Relaxed structures from a DFT study of the reaction Mg(C5H5)2(g) → MgC5H5* + C5H5* (dissociative adsorption; MgC5H5 goes to the N atom and C5H5 to the In atom) at two bonded surface atoms (bare In and bare N) on clean InN(11-20)

They can include metastable forms and reference structures, such as a clean host or a free molecule. Learned potentials proposed many of the starting structures, and made any amorphous part.

A slab (H16In40N40), relaxed in r2SCAN+rVV10 with the first 32 atoms held:
96
Lattice="12.2549 0 0 0 11.4112 0 0 0 27.5" pbc="T T F"
H 4.277 2.294 6
H 10.405 2.294 6
H 1.85 5.147 6
H 7.978 5.147 6
H 4.277 8 6
H 10.405 8 6
H 1.85 10.852 6
H 7.978 10.852 6
H 1.5 2.487 6.607
H 7.627 2.487 6.607
H 4.628 5.34 6.607
H 10.755 5.34 6.607
H 1.5 8.193 6.607
H 7.627 8.193 6.607
H 4.628 11.046 6.607
H 10.755 11.046 6.607
In 1.021 0 7.436
In 7.149 0 7.436
N 1.021 2.165 7.436
N 7.149 2.165 7.436
In 5.106 2.853 7.436
In 11.234 2.853 7.436
N 5.106 5.018 7.436
N 11.234 5.018 7.436
In 1.021 5.706 7.436
In 7.149 5.706 7.436
N 1.021 7.87 7.436
N 7.149 7.87 7.436
In 5.106 8.558 7.436
In 11.234 8.558 7.436
N 5.106 10.723 7.436
N 11.234 10.723 7.436
In 4.056 0.037 9.195
In 10.184 0.038 9.195
N 4.113 2.2 9.231
N 10.24 2.201 9.231
In 2.071 2.891 9.195
In 8.199 2.891 9.195
N 2.014 5.054 9.23
N 8.143 5.053 9.231
In 4.056 5.744 9.195
In 10.184 5.743 9.196
N 4.112 7.906 9.23
N 10.24 7.906 9.23
In 2.071 8.596 9.195
In 8.199 8.596 9.195
N 2.015 10.759 9.231
N 8.142 10.759 9.23
In 1.002 0.046 10.978
In 7.13 0.046 10.977
N 1.047 2.214 10.966
N 7.173 2.213 10.967
In 5.125 2.899 10.978
In 11.252 2.898 10.978
N 5.081 5.066 10.966
N 11.209 5.065 10.968
In 1.002 5.751 10.978
In 7.129 5.752 10.977
N 1.047 7.919 10.968
N 7.173 7.919 10.967
In 5.125 8.604 10.978
In 11.252 8.604 10.978
N 5.081 10.771 10.968
N 11.209 10.771 10.967
In 4.066 0.038 12.787
In 10.192 0.038 12.785
N 4.091 2.198 12.76
N 10.218 2.199 12.76
In 2.062 2.892 12.785
In 8.189 2.892 12.786
N 2.036 5.051 12.759
N 8.164 5.052 12.759
In 4.066 5.745 12.787
In 10.193 5.744 12.787
N 4.092 7.905 12.76
N 10.218 7.904 12.76
In 2.063 8.598 12.787
In 8.189 8.597 12.786
N 2.036 10.758 12.761
N 8.164 10.757 12.758
In 0.839 0.172 14.334
In 6.968 0.171 14.331
In 5.288 3.024 14.333
In 11.414 3.025 14.333
In 0.841 5.876 14.332
In 6.969 5.877 14.333
In 5.288 8.73 14.334
In 11.417 8.729 14.331
N 1.062 2.211 14.548
N 7.191 2.21 14.549
N 5.065 5.063 14.549
N 11.192 5.064 14.549
N 1.064 7.915 14.548
N 7.19 7.916 14.548
N 5.065 10.769 14.549
N 11.191 10.768 14.548

A slab (C10H26In40MgN40), relaxed in r2SCAN+rVV10 with the first 32 atoms held:
117
Lattice="12.2549 0 0 0 11.4112 0 0 0 27.5" pbc="T T F"
H 4.277 2.294 6
H 10.405 2.294 6
H 1.85 5.147 6
H 7.978 5.147 6
H 4.277 8 6
H 10.405 8 6
H 1.85 10.852 6
H 7.978 10.852 6
H 1.5 2.487 6.607
H 7.627 2.487 6.607
H 4.628 5.34 6.607
H 10.755 5.34 6.607
H 1.5 8.193 6.607
H 7.627 8.193 6.607
H 4.628 11.046 6.607
H 10.755 11.046 6.607
In 1.021 0 7.436
In 7.149 0 7.436
N 1.021 2.165 7.436
N 7.149 2.165 7.436
In 5.106 2.853 7.436
In 11.234 2.853 7.436
N 5.106 5.018 7.436
N 11.234 5.018 7.436
In 1.021 5.706 7.436
In 7.149 5.706 7.436
N 1.021 7.87 7.436
N 7.149 7.87 7.436
In 5.106 8.558 7.436
In 11.234 8.558 7.436
N 5.106 10.723 7.436
N 11.234 10.723 7.436
In 4.056 0.037 9.196
In 10.183 0.038 9.192
N 4.115 2.202 9.232
N 10.241 2.201 9.229
In 2.074 2.895 9.19
In 8.2 2.899 9.188
N 2.02 5.056 9.234
N 8.131 5.06 9.244
In 4.064 5.74 9.217
In 10.18 5.742 9.195
N 4.112 7.903 9.23
N 10.238 7.904 9.225
In 2.072 8.594 9.192
In 8.198 8.593 9.187
N 2.018 10.758 9.227
N 8.144 10.757 9.223
N 7.154 7.913 10.935
In 1.006 0.048 10.972
In 7.124 0.047 10.96
N 1.058 2.217 10.966
N 7.17 2.213 10.951
In 5.127 2.902 10.976
In 11.264 2.901 10.968
N 5.067 5.068 11.025
N 11.223 5.066 10.96
In 1.022 5.75 10.995
In 7.12 5.751 11.013
N 1.046 7.917 10.96
In 5.113 8.598 10.982
In 11.254 8.599 10.969
N 5.074 10.771 10.974
N 11.217 10.768 10.958
N 10.232 2.201 12.745
N 10.207 7.894 12.738
In 8.173 8.581 12.742
N 8.176 10.742 12.715
In 10.191 0.044 12.765
In 4.06 0.05 12.792
N 4.097 2.221 12.771
In 2.061 2.904 12.785
In 8.206 2.892 12.755
N 8.14 5.049 12.781
N 2.044 5.068 12.8
In 10.176 5.732 12.761
N 4.074 7.894 12.767
In 2.049 8.599 12.779
N 2.036 10.761 12.755
In 4.091 5.744 12.869
In 6.976 0.109 14.29
In 0.826 0.162 14.32
In 5.334 2.99 14.323
In 11.411 3.021 14.333
In 0.789 5.891 14.345
In 5.291 8.733 14.309
In 11.376 8.746 14.31
N 7.21 2.143 14.482
N 1.056 2.199 14.534
N 11.15 5.057 14.538
N 1.021 7.937 14.524
N 7.176 7.932 14.485
N 11.168 10.785 14.544
In 7.173 5.837 14.552
N 5.051 10.774 14.555
N 5.146 5.06 14.652
H 2.007 4.191 15.653
H 9.241 5.413 16.151
H 2.202 6.913 16.325
H 7.952 3.099 16.59
C 2.375 4.669 16.558
Mg 4.656 5.199 16.641
C 8.248 5.313 16.589
C 2.505 6.045 16.902
C 7.652 4.068 16.957
H 7.765 7.401 17.24
C 7.541 6.346 17.291
C 2.881 3.897 17.632
H 2.898 2.816 17.666
C 6.594 4.326 17.825
C 6.524 5.751 18.034
C 3.076 6.102 18.2
H 6.006 3.579 18.343
C 3.31 4.785 18.643
H 5.887 6.26 18.745
H 3.278 7.009 18.753
H 3.749 4.504 19.59

A slab (C10H26In40MgN40), relaxed in r2SCAN+rVV10 with the first 32 atoms held:
117
Lattice="12.2549 0 0 0 11.4112 0 0 0 27.5" pbc="T T F"
H 4.277 2.294 6
H 10.405 2.294 6
H 1.85 5.147 6
H 7.978 5.147 6
H 4.277 8 6
H 10.405 8 6
H 1.85 10.852 6
H 7.978 10.852 6
H 1.5 2.487 6.607
H 7.627 2.487 6.607
H 4.628 5.34 6.607
H 10.755 5.34 6.607
H 1.5 8.193 6.607
H 7.627 8.193 6.607
H 4.628 11.046 6.607
H 10.755 11.046 6.607
In 1.021 0 7.436
In 7.149 0 7.436
N 1.021 2.165 7.436
N 7.149 2.165 7.436
In 5.106 2.853 7.436
In 11.234 2.853 7.436
N 5.106 5.018 7.436
N 11.234 5.018 7.436
In 1.021 5.706 7.436
In 7.149 5.706 7.436
N 1.021 7.87 7.436
N 7.149 7.87 7.436
In 5.106 8.558 7.436
In 11.234 8.558 7.436
N 5.106 10.723 7.436
N 11.234 10.723 7.436
In 4.056 0.037 9.195
In 10.183 0.038 9.192
N 4.115 2.202 9.232
N 10.241 2.201 9.229
In 2.075 2.895 9.19
In 8.2 2.899 9.188
N 2.02 5.057 9.234
N 8.131 5.06 9.244
In 4.064 5.74 9.217
In 10.18 5.742 9.195
N 4.111 7.903 9.229
N 10.238 7.904 9.225
In 2.072 8.594 9.191
In 8.198 8.594 9.186
N 2.018 10.758 9.227
N 8.144 10.757 9.223
N 7.154 7.913 10.935
In 1.006 0.048 10.972
In 7.124 0.047 10.96
N 1.057 2.217 10.966
N 7.171 2.213 10.952
In 5.127 2.902 10.976
In 11.264 2.902 10.969
N 5.067 5.068 11.025
N 11.223 5.067 10.961
In 1.022 5.751 10.995
In 7.12 5.751 11.012
N 1.046 7.917 10.959
In 5.113 8.598 10.982
In 11.254 8.599 10.968
N 5.074 10.771 10.974
N 11.217 10.768 10.958
N 10.232 2.201 12.746
N 10.207 7.894 12.738
In 8.174 8.581 12.741
N 8.177 10.742 12.715
In 10.192 0.044 12.764
In 4.06 0.05 12.792
N 4.097 2.221 12.771
In 2.061 2.905 12.784
In 8.206 2.893 12.756
N 8.139 5.05 12.782
N 2.044 5.068 12.801
In 10.175 5.732 12.762
N 4.074 7.894 12.767
In 2.049 8.599 12.779
N 2.036 10.762 12.755
In 4.091 5.744 12.87
In 6.978 0.109 14.289
In 0.827 0.163 14.321
In 5.334 2.988 14.323
In 11.41 3.021 14.333
In 0.786 5.891 14.343
In 5.292 8.733 14.308
In 11.376 8.747 14.31
N 7.21 2.144 14.484
N 1.057 2.2 14.534
N 11.149 5.057 14.538
N 1.02 7.936 14.523
N 7.178 7.932 14.484
N 11.168 10.787 14.545
In 7.17 5.837 14.551
N 5.052 10.774 14.555
N 5.145 5.06 14.654
H 2.009 4.15 15.662
H 9.237 5.414 16.15
H 2.196 6.871 16.335
H 7.951 3.099 16.597
C 2.383 4.627 16.565
Mg 4.659 5.185 16.644
C 8.244 5.314 16.59
C 2.502 6.004 16.91
C 7.65 4.069 16.962
H 7.757 7.403 17.234
C 7.537 6.347 17.29
C 2.896 3.858 17.637
H 2.918 2.778 17.672
C 6.593 4.328 17.831
C 6.522 5.754 18.037
C 3.073 6.065 18.208
H 6.008 3.581 18.354
C 3.317 4.749 18.651
H 5.883 6.264 18.746
H 3.267 6.971 18.763
H 3.759 4.469 19.596

A slab (C10H26In40MgN40), relaxed in r2SCAN+rVV10 with the first 32 atoms held:
117
Lattice="12.2549 0 0 0 11.4112 0 0 0 27.5" pbc="T T F"
H 4.277 2.294 6
H 10.405 2.294 6
H 1.85 5.147 6
H 7.978 5.147 6
H 4.277 8 6
H 10.405 8 6
H 1.85 10.852 6
H 7.978 10.852 6
H 1.5 2.487 6.607
H 7.627 2.487 6.607
H 4.628 5.34 6.607
H 10.755 5.34 6.607
H 1.5 8.193 6.607
H 7.627 8.193 6.607
H 4.628 11.046 6.607
H 10.755 11.046 6.607
In 1.021 0 7.436
In 7.149 0 7.436
N 1.021 2.165 7.436
N 7.149 2.165 7.436
In 5.106 2.853 7.436
In 11.234 2.853 7.436
N 5.106 5.018 7.436
N 11.234 5.018 7.436
In 1.021 5.706 7.436
In 7.149 5.706 7.436
N 1.021 7.87 7.436
N 7.149 7.87 7.436
In 5.106 8.558 7.436
In 11.234 8.558 7.436
N 5.106 10.723 7.436
N 11.234 10.723 7.436
In 10.183 0.041 9.192
In 4.059 0.052 9.192
N 4.119 2.212 9.24
N 10.235 2.203 9.227
In 2.075 2.889 9.197
In 8.194 2.901 9.193
N 2.015 5.053 9.23
N 8.127 5.065 9.247
In 4.061 5.73 9.198
In 10.173 5.741 9.192
N 4.11 7.894 9.221
N 10.242 7.905 9.233
In 2.073 8.597 9.192
In 8.201 8.592 9.19
N 2.02 10.759 9.229
N 8.144 10.753 9.228
In 5.123 8.615 10.946
In 1.009 0.05 10.975
In 7.135 0.053 10.971
N 1.043 2.216 10.968
N 7.173 2.215 10.955
In 5.123 2.883 11.019
In 11.249 2.898 10.974
N 5.078 5.054 10.979
N 11.204 5.066 10.961
In 7.122 5.742 11.022
In 0.993 5.752 10.968
N 1.051 7.92 10.968
N 7.165 7.91 10.963
In 11.262 8.609 10.972
N 5.087 10.774 10.96
N 11.216 10.774 10.961
In 4.041 5.746 12.745
N 4.088 7.904 12.726
In 8.212 8.593 12.725
N 8.18 10.746 12.742
In 4.073 0.035 12.783
In 10.2 0.055 12.772
N 4.089 2.187 12.779
N 10.207 2.212 12.754
In 2.069 2.892 12.786
In 8.158 2.892 12.785
N 2.01 5.055 12.756
N 8.163 5.061 12.793
In 10.192 5.736 12.774
N 10.235 7.902 12.766
In 2.06 8.604 12.786
N 2.039 10.761 12.764
In 0.851 0.202 14.324
In 6.996 0.185 14.315
In 11.394 3.035 14.327
In 0.816 5.878 14.325
In 5.302 8.695 14.254
In 11.434 8.746 14.329
N 5.124 5.064 14.412
N 7.142 2.22 14.507
N 7.225 7.871 14.508
N 5.108 10.726 14.528
N 11.207 10.789 14.535
N 1.051 2.242 14.556
In 5.117 2.844 14.576
N 11.163 5.079 14.569
In 7.19 5.648 14.607
N 1.074 7.915 14.556
C 4.789 5.211 15.872
H 4.005 5.973 16.028
Mg 8.124 8.243 16.2
C 4.376 3.846 16.465
H 3.313 3.634 16.575
C 6.074 5.574 16.671
H 9.911 10.651 16.701
H 6.152 6.611 17.011
H 11.102 8.264 17.039
C 9.49 9.812 17.238
C 10.102 8.533 17.359
C 5.263 3.602 17.587
C 6.224 4.558 17.694
C 8.251 9.763 17.925
H 7.554 10.582 18.033
C 9.242 7.698 18.126
H 5.189 2.733 18.23
H 7.018 4.554 18.431
H 9.442 6.677 18.415
C 8.1 8.46 18.478
H 7.271 8.117 19.08
